Relaxed structures from a DFT study of the reaction Mo(CO)6 → Mo(CO)5* + CO (neutral ligand's displacement) on β-Si3N4(0001) with 6.0 NH2 and 6.0 NH per nm²

They can include metastable forms and reference structures, such as a clean host or a free molecule. Learned potentials proposed many of the starting structures, and made any amorphous part.

A slab (H45N69Si45), relaxed in r2SCAN+rVV10 with the first 60 atoms held:
159
Lattice="13.1581 0 0 -6.5791 11.3953 0 0 0 27.5" pbc="T T F"
H 10.907 0.976 6
H 6.859 1.361 6
H 1.971 1.461 6
H 4.328 4.775 6
H 0.28 5.159 6
H 8.55 5.26 6
H -2.251 8.573 6
H 6.859 8.958 6
H 1.971 9.058 6
H 4.546 1.866 6.36
H -0.657 2.727 6.36
H 9.269 3.005 6.359
H -2.033 5.664 6.36
H 5.922 6.525 6.36
H 2.689 6.803 6.359
H 4.546 9.463 6.36
H -0.657 10.323 6.36
H -3.89 10.602 6.359
N 8.772 0 7.197
Si 10.487 0.212 7.197
Si 7.731 1.379 7.197
Si 1.52 2.207 7.197
N -0.203 2.392 7.197
N 4.609 2.426 7.197
N 8.752 2.779 7.197
N 2.193 3.798 7.197
Si 3.908 4.011 7.197
Si 1.152 5.177 7.197
Si 8.099 6.006 7.197
N -1.97 6.225 7.197
N 6.376 6.191 7.197
N 2.173 6.577 7.197
N -4.386 7.597 7.197
Si -2.672 7.809 7.197
Si 7.731 8.975 7.197
Si 1.52 9.804 7.197
N -0.203 9.989 7.197
N 4.609 10.023 7.197
N -4.406 10.375 7.197
N 4.386 0 8.649
N 10.985 1.02 8.649
N 1.97 1.372 8.649
N 6.783 1.406 8.649
Si 5.059 1.591 8.649
Si -1.152 2.42 8.649
Si 9.251 3.586 8.649
N -2.193 3.799 8.649
N 4.406 4.818 8.649
N 0.203 5.205 8.649
N 8.549 5.171 8.649
Si -1.52 5.389 8.649
Si 5.427 6.218 8.649
Si 2.672 7.384 8.649
N 4.386 7.597 8.649
N -2.173 8.617 8.649
N 1.97 8.969 8.649
N 6.782 9.003 8.649
Si 5.059 9.188 8.649
Si -1.152 10.017 8.649
Si -3.908 11.183 8.649
N 8.772 0 10.131
Si 10.493 0.2 10.102
Si 7.738 1.39 10.102
Si 1.506 2.208 10.102
N -0.219 2.392 10.095
N 4.617 2.413 10.095
N 8.76 2.792 10.095
N 2.193 3.798 10.131
Si 3.914 3.999 10.102
Si 1.159 5.189 10.102
Si 8.085 6.006 10.102
N -1.962 6.212 10.095
N 6.36 6.19 10.095
N 2.181 6.591 10.095
N -4.386 7.597 10.131
Si -2.665 7.797 10.102
Si 7.738 8.987 10.102
Si 1.506 9.805 10.102
N -0.219 9.988 10.095
N 4.617 10.01 10.095
N -4.398 10.389 10.095
N 4.386 0 11.649
N 10.99 1.003 11.556
N 1.952 1.376 11.556
N 6.795 1.42 11.556
Si 5.075 1.587 11.556
Si -1.163 2.408 11.556
Si 9.246 3.602 11.556
N -2.193 3.798 11.649
N 4.411 4.801 11.556
N 0.216 5.218 11.556
N 8.531 5.175 11.556
Si -1.504 5.385 11.556
Si 5.416 6.207 11.556
Si 2.667 7.4 11.556
N 4.386 7.597 11.649
N -2.168 8.599 11.556
N 1.952 8.973 11.556
N 6.795 9.016 11.556
Si 5.075 9.184 11.556
Si -1.163 10.005 11.556
Si -3.912 11.198 11.556
N -0.157 2.421 12.938
N 4.562 2.452 12.938
N 8.753 2.725 12.938
N 6.422 6.219 12.938
N -2.017 6.251 12.938
N 2.174 6.523 12.938
N -0.157 10.017 12.938
N 4.562 10.049 12.938
N -4.404 10.321 12.938
Si 10.476 0.227 13.019
Si 7.723 1.363 13.019
Si 1.537 2.209 13.019
Si 3.897 4.025 13.019
Si 1.144 5.161 13.019
Si 8.116 6.007 13.019
Si -2.682 7.824 13.019
Si 7.723 8.959 13.019
Si 1.537 9.806 13.019
N 8.772 0 13.184
N 2.193 3.799 13.183
N -4.386 7.597 13.183
H 4.145 1.819 13.62
H 9.51 2.681 13.62
H -0.496 3.099 13.619
H -2.434 5.618 13.62
H 2.931 6.479 13.62
H 6.082 6.896 13.62
H 4.145 9.416 13.62
H -3.648 10.276 13.62
H -0.497 10.694 13.62
N 10.917 1.129 14.426
N 6.722 1.293 14.427
N 2.098 1.376 14.426
N 4.338 4.927 14.427
N 0.143 5.091 14.427
N 8.677 5.176 14.427
N -2.241 8.725 14.427
N 6.722 8.89 14.427
N 2.098 8.974 14.427
H 1.786 0.425 14.558
H 11.897 1.336 14.557
H 6.054 2.039 14.559
H 8.364 4.225 14.561
H 5.318 5.132 14.559
H -0.524 5.837 14.559
H 1.785 8.023 14.561
H -1.261 8.93 14.559
H 6.055 9.637 14.559
H 10.49 0.804 15.282
H 7.217 1.082 15.282
H 2.031 1.91 15.282
H 3.909 4.602 15.282
H 0.639 4.881 15.281
H 8.612 5.711 15.281
H -2.671 8.4 15.282
H 7.219 8.681 15.281
H 2.034 9.509 15.282

A slab (C6H45MoN69O6Si45), relaxed in r2SCAN+rVV10 with the first 60 atoms held:
172
Lattice="13.1581 0 0 -6.5791 11.3953 0 0 0 27.5" pbc="T T F"
H 10.907 0.976 6
H 6.859 1.361 6
H 1.971 1.461 6
H 4.328 4.775 6
H 0.28 5.159 6
H 8.55 5.26 6
H -2.251 8.573 6
H 6.859 8.958 6
H 1.971 9.058 6
H 4.546 1.866 6.36
H -0.657 2.727 6.36
H 9.269 3.005 6.359
H -2.033 5.664 6.36
H 5.922 6.525 6.36
H 2.689 6.803 6.359
H 4.546 9.463 6.36
H -0.657 10.323 6.36
H -3.89 10.602 6.359
N 8.772 0 7.197
Si 10.487 0.212 7.197
Si 7.731 1.379 7.197
Si 1.52 2.207 7.197
N -0.203 2.392 7.197
N 4.609 2.426 7.197
N 8.752 2.779 7.197
N 2.193 3.798 7.197
Si 3.908 4.011 7.197
Si 1.152 5.177 7.197
Si 8.099 6.006 7.197
N -1.97 6.225 7.197
N 6.376 6.191 7.197
N 2.173 6.577 7.197
N -4.386 7.597 7.197
Si -2.672 7.809 7.197
Si 7.731 8.975 7.197
Si 1.52 9.804 7.197
N -0.203 9.989 7.197
N 4.609 10.023 7.197
N -4.406 10.375 7.197
N 4.386 0 8.649
N 10.985 1.02 8.649
N 1.97 1.372 8.649
N 6.783 1.406 8.649
Si 5.059 1.591 8.649
Si -1.152 2.42 8.649
Si 9.251 3.586 8.649
N -2.193 3.799 8.649
N 4.406 4.818 8.649
N 0.203 5.205 8.649
N 8.549 5.171 8.649
Si -1.52 5.389 8.649
Si 5.427 6.218 8.649
Si 2.672 7.384 8.649
N 4.386 7.597 8.649
N -2.173 8.617 8.649
N 1.97 8.969 8.649
N 6.782 9.003 8.649
Si 5.059 9.188 8.649
Si -1.152 10.017 8.649
Si -3.908 11.183 8.649
N 8.772 -0.001 10.131
Si 10.493 0.2 10.101
Si 7.738 1.39 10.102
Si 1.506 2.208 10.102
N -0.218 2.392 10.093
N 4.618 2.414 10.095
N 8.759 2.791 10.093
N 2.194 3.799 10.131
Si 3.914 3.999 10.102
Si 1.159 5.189 10.101
Si 8.085 6.006 10.101
N -1.962 6.212 10.093
N 6.36 6.191 10.096
N 2.182 6.59 10.096
N -4.386 7.597 10.131
Si -2.665 7.797 10.102
Si 7.737 8.987 10.102
Si 1.507 9.804 10.102
N -0.218 9.988 10.095
N 4.617 10.009 10.096
N -4.399 10.389 10.095
N 4.386 0 11.649
N 10.991 1.003 11.553
N 1.954 1.376 11.556
N 6.794 1.418 11.556
Si 5.075 1.587 11.556
Si -1.163 2.409 11.554
Si 9.247 3.601 11.554
N -2.193 3.798 11.646
N 4.411 4.803 11.558
N 0.215 5.218 11.553
N 8.531 5.174 11.553
Si -1.505 5.386 11.555
Si 5.418 6.207 11.56
Si 2.667 7.398 11.559
N -2.169 8.601 11.556
N 1.954 8.972 11.557
N 6.793 9.015 11.557
Si 5.073 9.185 11.559
Si -1.163 10.005 11.556
Si -3.912 11.198 11.556
N 4.386 7.597 11.656
N -0.155 2.423 12.934
N 4.561 2.452 12.938
N 8.755 2.722 12.934
N 6.425 6.214 12.942
N -2.02 6.251 12.934
N 2.17 6.522 12.942
N -0.157 10.017 12.938
N 4.564 10.054 12.942
N -4.404 10.32 12.938
Si 10.477 0.233 13.018
Si 7.724 1.362 13.018
Si 1.537 2.209 13.018
Si 3.896 4.025 13.018
Si 1.139 5.158 13.018
Si 8.122 6.004 13.018
Si -2.682 7.824 13.018
Si 7.724 8.958 13.018
Si 1.538 9.806 13.018
N 8.773 -0.001 13.183
N 2.193 3.799 13.184
N -4.387 7.596 13.183
H 4.141 1.819 13.619
H 9.515 2.67 13.613
H -0.491 3.107 13.613
H -2.444 5.618 13.613
H 2.92 6.484 13.632
H 6.083 6.882 13.632
H 4.156 9.423 13.632
H -3.646 10.273 13.619
H -0.495 10.697 13.619
N 10.911 1.156 14.412
N 6.723 1.292 14.427
N 2.098 1.375 14.426
N 4.347 4.918 14.436
N 0.124 5.074 14.413
N 8.704 5.167 14.412
N -2.242 8.725 14.427
N 6.725 8.901 14.436
N 2.087 8.97 14.435
H 11.892 1.364 14.534
H 8.393 4.214 14.535
H -0.545 5.821 14.535
H 1.787 0.422 14.55
H 6.053 2.038 14.554
H 5.336 5.089 14.555
H 1.74 8.028 14.556
H -1.262 8.932 14.555
H 6.083 9.673 14.556
H 10.504 0.814 15.27
H 7.226 1.098 15.282
H 2.013 1.905 15.282
H 3.94 4.537 15.28
H 0.626 4.895 15.27
H 8.611 5.691 15.269
H -2.662 8.387 15.281
H 7.258 8.738 15.28
H 1.962 9.513 15.28
O 6.581 6.135 16.649
O 2.014 6.42 16.66
O 4.533 10.246 16.663
C 5.783 6.669 17.266
C 2.873 6.85 17.276
C 4.48 9.285 17.277
Mo 4.384 7.599 18.443
C 4.288 5.918 19.618
C 5.895 8.342 19.621
C 2.991 8.52 19.64
O 4.236 4.979 20.266
O 6.74 8.753 20.269
O 2.214 9.031 20.302

A slab (C6H45MoN69O6Si45), relaxed in r2SCAN+rVV10 with the first 60 atoms held:
172
Lattice="13.1581 0 0 -6.5791 11.3953 0 0 0 27.5" pbc="T T F"
H 10.907 0.976 6
H 6.859 1.361 6
H 1.971 1.461 6
H 4.328 4.775 6
H 0.28 5.159 6
H 8.55 5.26 6
H -2.251 8.573 6
H 6.859 8.958 6
H 1.971 9.058 6
H 4.546 1.866 6.36
H -0.657 2.727 6.36
H 9.269 3.005 6.359
H -2.033 5.664 6.36
H 5.922 6.525 6.36
H 2.689 6.803 6.359
H 4.546 9.463 6.36
H -0.657 10.323 6.36
H -3.89 10.602 6.359
N 8.772 0 7.197
Si 10.487 0.212 7.197
Si 7.731 1.379 7.197
Si 1.52 2.207 7.197
N -0.203 2.392 7.197
N 4.609 2.426 7.197
N 8.752 2.779 7.197
N 2.193 3.798 7.197
Si 3.908 4.011 7.197
Si 1.152 5.177 7.197
Si 8.099 6.006 7.197
N -1.97 6.225 7.197
N 6.376 6.191 7.197
N 2.173 6.577 7.197
N -4.386 7.597 7.197
Si -2.672 7.809 7.197
Si 7.731 8.975 7.197
Si 1.52 9.804 7.197
N -0.203 9.989 7.197
N 4.609 10.023 7.197
N -4.406 10.375 7.197
N 4.386 0 8.649
N 10.985 1.02 8.649
N 1.97 1.372 8.649
N 6.783 1.406 8.649
Si 5.059 1.591 8.649
Si -1.152 2.42 8.649
Si 9.251 3.586 8.649
N -2.193 3.799 8.649
N 4.406 4.818 8.649
N 0.203 5.205 8.649
N 8.549 5.171 8.649
Si -1.52 5.389 8.649
Si 5.427 6.218 8.649
Si 2.672 7.384 8.649
N 4.386 7.597 8.649
N -2.173 8.617 8.649
N 1.97 8.969 8.649
N 6.782 9.003 8.649
Si 5.059 9.188 8.649
Si -1.152 10.017 8.649
Si -3.908 11.183 8.649
N 8.772 0 10.131
Si 10.493 0.2 10.102
Si 7.738 1.39 10.102
Si 1.506 2.208 10.101
N -0.219 2.392 10.093
N 4.618 2.413 10.095
N 8.759 2.792 10.094
N 2.193 3.798 10.13
Si 3.914 3.999 10.102
Si 1.16 5.189 10.101
Si 8.085 6.006 10.102
N -1.962 6.212 10.094
N 6.36 6.19 10.095
N 2.181 6.591 10.095
N -4.386 7.597 10.132
Si -2.665 7.797 10.101
Si 7.738 8.987 10.102
Si 1.506 9.805 10.102
N -0.219 9.989 10.096
N 4.617 10.01 10.095
N -4.398 10.389 10.095
N 10.99 1.002 11.555
N 1.951 1.376 11.555
N 6.795 1.418 11.557
Si 5.075 1.587 11.557
Si -1.164 2.408 11.554
Si 9.247 3.602 11.555
N -2.193 3.798 11.645
N 4.412 4.8 11.557
N 0.216 5.218 11.554
N 8.53 5.174 11.557
Si -1.503 5.384 11.554
Si 5.415 6.207 11.557
Si 2.666 7.4 11.558
N 4.385 7.597 11.65
N -2.168 8.599 11.557
N 1.951 8.974 11.556
N 6.796 9.016 11.557
Si 5.076 9.184 11.556
Si -1.162 10.005 11.558
Si -3.912 11.199 11.557
N 4.386 0 11.651
N -0.159 2.422 12.935
N 4.563 2.45 12.941
N 8.759 2.724 12.937
N -2.019 6.248 12.935
N 6.421 6.218 12.939
N 2.171 6.524 12.939
N -0.157 10.016 12.942
N 4.566 10.05 12.938
N -4.403 10.32 12.939
Si 10.48 0.228 13.021
Si 7.728 1.363 13.017
Si 1.533 2.21 13.018
Si 3.897 4.024 13.019
Si 1.143 5.159 13.018
Si 8.115 6.006 13.02
Si -2.684 7.819 13.015
Si 7.723 8.959 13.02
Si 1.54 9.807 13.02
N 8.775 0 13.182
N 2.193 3.798 13.18
N 8.771 7.595 13.185
H 4.131 1.817 13.615
H 9.52 2.673 13.615
H -0.499 3.097 13.619
H -2.429 5.615 13.621
H 2.927 6.479 13.621
H 6.081 6.894 13.622
H 4.152 9.416 13.62
H -3.65 10.281 13.626
H -0.494 10.692 13.627
N 10.916 1.129 14.427
N 6.733 1.306 14.435
N 2.095 1.382 14.42
N 4.337 4.924 14.428
N 0.14 5.084 14.422
N 8.677 5.174 14.427
N -2.232 8.714 14.429
N 6.723 8.891 14.429
N 2.104 8.975 14.424
H 6.053 2.05 14.527
H -1.244 8.898 14.535
H 1.808 0.427 14.57
H 11.894 1.339 14.566
H 8.373 4.219 14.555
H 5.315 5.131 14.566
H -0.515 5.84 14.56
H 1.796 8.029 14.587
H 6.061 9.642 14.565
H 10.474 0.821 15.281
H 7.28 1.211 15.28
H 2.091 1.917 15.276
H 3.898 4.607 15.282
H 0.642 4.886 15.276
H 8.603 5.704 15.284
H -2.63 8.338 15.28
H 7.222 8.679 15.282
H 2.137 9.524 15.269
O 4.215 0.064 16.336
O 0.003 7.421 16.723
O 8.795 0.049 16.968
C -1.608 10.969 17.03
C -0.11 8.405 17.292
C 1.304 10.966 17.469
Mo -0.309 10.123 18.401
C -1.927 9.287 19.356
C 6.079 0.41 19.562
C 0.935 9.313 19.813
O -2.825 8.824 19.887
O 5.976 1.342 20.213
O 1.627 8.863 20.602

A slab (C6H45MoN69O6Si45), relaxed in r2SCAN+rVV10 with the first 60 atoms held:
172
Lattice="13.1581 0 0 -6.5791 11.3953 0 0 0 27.5" pbc="T T F"
H 10.907 0.976 6
H 6.859 1.361 6
H 1.971 1.461 6
H 4.328 4.775 6
H 0.28 5.159 6
H 8.55 5.26 6
H -2.251 8.573 6
H 6.859 8.958 6
H 1.971 9.058 6
H 4.546 1.866 6.36
H -0.657 2.727 6.36
H 9.269 3.005 6.359
H -2.033 5.664 6.36
H 5.922 6.525 6.36
H 2.689 6.803 6.359
H 4.546 9.463 6.36
H -0.657 10.323 6.36
H -3.89 10.602 6.359
N 8.772 0 7.197
Si 10.487 0.212 7.197
Si 7.731 1.379 7.197
Si 1.52 2.207 7.197
N -0.203 2.392 7.197
N 4.609 2.426 7.197
N 8.752 2.779 7.197
N 2.193 3.798 7.197
Si 3.908 4.011 7.197
Si 1.152 5.177 7.197
Si 8.099 6.006 7.197
N -1.97 6.225 7.197
N 6.376 6.191 7.197
N 2.173 6.577 7.197
N -4.386 7.597 7.197
Si -2.672 7.809 7.197
Si 7.731 8.975 7.197
Si 1.52 9.804 7.197
N -0.203 9.989 7.197
N 4.609 10.023 7.197
N -4.406 10.375 7.197
N 4.386 0 8.649
N 10.985 1.02 8.649
N 1.97 1.372 8.649
N 6.783 1.406 8.649
Si 5.059 1.591 8.649
Si -1.152 2.42 8.649
Si 9.251 3.586 8.649
N -2.193 3.799 8.649
N 4.406 4.818 8.649
N 0.203 5.205 8.649
N 8.549 5.171 8.649
Si -1.52 5.389 8.649
Si 5.427 6.218 8.649
Si 2.672 7.384 8.649
N 4.386 7.597 8.649
N -2.173 8.617 8.649
N 1.97 8.969 8.649
N 6.782 9.003 8.649
Si 5.059 9.188 8.649
Si -1.152 10.017 8.649
Si -3.908 11.183 8.649
N 8.772 0 10.131
Si 10.493 0.201 10.102
Si 7.738 1.39 10.102
Si 1.506 2.208 10.102
N -0.219 2.392 10.095
N 4.617 2.413 10.095
N 8.76 2.792 10.095
N 2.193 3.798 10.131
Si 3.914 3.999 10.102
Si 1.159 5.189 10.102
Si 8.085 6.006 10.101
N -1.962 6.211 10.095
N 6.36 6.19 10.095
N 2.181 6.591 10.095
N -4.386 7.597 10.132
Si -2.665 7.797 10.101
Si 7.738 8.987 10.101
Si 1.506 9.805 10.102
N -0.219 9.989 10.095
N 4.617 10.01 10.095
N -4.398 10.389 10.095
N 4.385 0 11.65
N 10.99 1.003 11.556
N 1.952 1.377 11.556
N 6.795 1.419 11.556
Si 5.075 1.588 11.557
Si -1.162 2.408 11.557
Si 9.247 3.602 11.556
N -2.192 3.799 11.65
N 4.411 4.801 11.556
N 0.216 5.218 11.556
N 8.533 5.175 11.554
Si -1.503 5.386 11.557
Si 5.416 6.206 11.557
Si 2.667 7.399 11.557
N 4.386 7.596 11.65
N -2.169 8.601 11.554
N 1.953 8.973 11.556
N 6.795 9.015 11.554
Si 5.075 9.183 11.556
Si -1.163 10.006 11.556
Si -3.913 11.199 11.557
N -0.157 2.418 12.939
N 4.564 2.454 12.939
N 8.753 2.724 12.937
N 6.423 6.216 12.938
N -2.016 6.253 12.938
N 2.173 6.524 12.939
N -0.157 10.017 12.937
N 4.562 10.05 12.937
N -4.408 10.321 12.939
Si 10.476 0.227 13.019
Si 7.723 1.362 13.019
Si 1.538 2.209 13.021
Si 3.898 4.026 13.021
Si 1.144 5.161 13.021
Si 8.118 6.006 13.016
Si -2.681 7.825 13.016
Si 7.722 8.959 13.016
Si 1.538 9.806 13.019
N 8.772 0 13.184
N 2.193 3.799 13.182
N -4.386 7.597 13.192
H 4.145 1.82 13.62
H 9.509 2.682 13.62
H -0.496 3.097 13.62
H -2.428 5.62 13.624
H 2.93 6.478 13.62
H 6.081 6.889 13.624
H 4.147 9.417 13.62
H -3.654 10.281 13.624
H -0.497 10.693 13.62
N 10.917 1.128 14.428
N 6.723 1.294 14.428
N 2.103 1.379 14.426
N 4.334 4.93 14.426
N 0.143 5.086 14.426
N 8.686 5.167 14.419
N -2.238 8.737 14.418
N 6.711 8.887 14.418
N 2.097 8.974 14.428
H 1.801 0.428 14.574
H 11.897 1.335 14.56
H 6.054 2.039 14.56
H 8.358 4.222 14.558
H 5.309 5.143 14.574
H -0.53 5.824 14.573
H 1.786 8.022 14.561
H -1.255 8.927 14.554
H 6.056 9.643 14.558
H 10.487 0.803 15.282
H 7.219 1.084 15.282
H 2.068 1.916 15.281
H 3.886 4.631 15.281
H 0.625 4.849 15.281
H 8.624 5.709 15.268
H -2.673 8.412 15.268
H 7.21 8.668 15.268
H 2.031 9.509 15.282
O -2.076 6.143 16.784
O 6.369 6.354 16.796
O -4.258 10.331 16.766
C -2.914 6.676 17.345
C -4.293 9.341 17.332
C 7.249 6.817 17.355
Mo -4.367 7.62 18.464
C -2.882 8.397 19.647
C 8.716 5.971 19.681
C 7.403 8.539 19.662
O -2.067 8.83 20.317
O 6.642 9.05 20.342
O 8.676 5.063 20.372

A slab (C6H45MoN69O6Si45), relaxed in r2SCAN+rVV10 with the first 60 atoms held:
172
Lattice="13.1581 0 0 -6.5791 11.3953 0 0 0 27.5" pbc="T T F"
H 10.907 0.976 6
H 6.859 1.361 6
H 1.971 1.461 6
H 4.328 4.775 6
H 0.28 5.159 6
H 8.55 5.26 6
H -2.251 8.573 6
H 6.859 8.958 6
H 1.971 9.058 6
H 4.546 1.866 6.36
H -0.657 2.727 6.36
H 9.268 3.005 6.359
H -2.033 5.664 6.36
H 5.922 6.525 6.36
H 2.69 6.803 6.359
H 4.546 9.463 6.36
H -0.657 10.323 6.36
H -3.89 10.602 6.359
N 8.772 0 7.197
Si 10.487 0.212 7.197
Si 7.731 1.378 7.197
Si 1.52 2.207 7.197
N -0.203 2.392 7.197
N 4.609 2.426 7.197
N 8.752 2.779 7.197
N 2.193 3.798 7.197
Si 3.908 4.011 7.197
Si 1.152 5.177 7.197
Si 8.099 6.006 7.197
N -1.97 6.225 7.197
N 6.376 6.19 7.197
N 2.173 6.577 7.197
N -4.386 7.597 7.197
Si -2.672 7.809 7.197
Si 7.731 8.975 7.197
Si 1.52 9.804 7.197
N -0.203 9.989 7.197
N 4.609 10.023 7.197
N -4.406 10.375 7.197
N 4.386 0 8.649
N 10.985 1.02 8.649
N 1.97 1.372 8.649
N 6.782 1.406 8.649
Si 5.059 1.591 8.649
Si -1.152 2.42 8.649
Si 9.251 3.586 8.649
N -2.193 3.798 8.649
N 4.406 4.818 8.649
N 0.203 5.205 8.649
N 8.549 5.171 8.649
Si -1.52 5.39 8.649
Si 5.427 6.218 8.649
Si 2.672 7.384 8.649
N 4.386 7.597 8.649
N -2.173 8.617 8.649
N 1.97 8.969 8.649
N 6.782 9.003 8.649
Si 5.059 9.188 8.649
Si -1.152 10.017 8.649
Si -3.908 11.183 8.649
N 8.772 0 10.131
Si 10.493 0.2 10.102
Si 7.738 1.39 10.102
Si 1.506 2.208 10.102
N -0.219 2.392 10.094
N 4.618 2.413 10.096
N 8.758 2.792 10.095
N 2.193 3.798 10.13
Si 3.914 3.999 10.102
Si 1.159 5.189 10.101
Si 8.084 6.006 10.102
N -1.962 6.212 10.094
N 6.36 6.191 10.095
N 2.181 6.591 10.095
N -4.386 7.597 10.132
Si -2.665 7.798 10.102
Si 7.738 8.987 10.102
Si 1.506 9.805 10.102
N -0.219 9.989 10.096
N 4.617 10.01 10.095
N -4.398 10.389 10.096
N 10.99 1.002 11.556
N 1.951 1.376 11.556
N 6.795 1.419 11.558
Si 5.074 1.587 11.557
Si -1.164 2.408 11.555
Si 9.247 3.602 11.555
N -2.193 3.799 11.645
N 4.412 4.8 11.557
N 0.215 5.218 11.554
N 8.53 5.174 11.557
Si -1.504 5.384 11.554
Si 5.415 6.207 11.557
Si 2.666 7.4 11.558
N -2.168 8.6 11.557
N 1.951 8.974 11.557
N 6.796 9.016 11.557
Si 5.076 9.184 11.556
Si -1.162 10.006 11.558
Si -3.912 11.199 11.558
N 4.386 0 11.652
N 4.385 7.597 11.65
N -0.16 2.422 12.935
N 4.563 2.45 12.942
N 8.758 2.724 12.938
N -2.019 6.248 12.936
N 6.421 6.218 12.939
N 2.17 6.524 12.939
N -0.156 10.016 12.943
N 4.566 10.051 12.938
N -4.403 10.32 12.939
Si 10.481 0.228 13.021
Si 7.728 1.363 13.017
Si 1.533 2.21 13.018
Si 3.897 4.024 13.019
Si 1.143 5.159 13.018
Si 8.115 6.006 13.02
Si -2.684 7.82 13.015
Si 7.723 8.959 13.021
Si 1.54 9.807 13.02
N 8.775 0 13.182
N 2.193 3.798 13.18
N 8.771 7.596 13.185
H 4.131 1.817 13.616
H 9.519 2.674 13.615
H -0.499 3.097 13.62
H -2.43 5.615 13.621
H 2.925 6.482 13.623
H 6.08 6.895 13.622
H 4.153 9.416 13.62
H -3.65 10.281 13.626
H -0.494 10.693 13.627
N 10.916 1.13 14.428
N 6.733 1.305 14.436
N 2.095 1.383 14.42
N 4.336 4.926 14.428
N 0.139 5.083 14.423
N 8.676 5.174 14.428
N -2.232 8.714 14.43
N 6.724 8.891 14.43
N 2.105 8.977 14.425
H 6.054 2.048 14.529
H -1.243 8.898 14.535
H 1.808 0.427 14.57
H 11.893 1.339 14.568
H 8.372 4.22 14.556
H 5.315 5.13 14.564
H -0.515 5.84 14.559
H 1.794 8.031 14.59
H 6.062 9.642 14.566
H 10.472 0.822 15.282
H 7.281 1.209 15.28
H 2.091 1.917 15.276
H 3.901 4.606 15.282
H 0.643 4.886 15.277
H 8.604 5.705 15.285
H -2.629 8.336 15.28
H 7.222 8.678 15.283
H 2.136 9.527 15.269
O 4.213 0.071 16.325
O 0.022 7.42 16.714
O 8.782 0.05 16.991
C -1.617 10.968 17.021
C -0.106 8.403 17.281
C 1.288 10.966 17.486
Mo -0.332 10.112 18.398
C -1.956 9.246 19.311
C 6.031 0.386 19.575
O -2.859 8.758 19.811
C 0.9 9.295 19.816
O 5.912 1.308 20.237
O 1.585 8.84 20.608
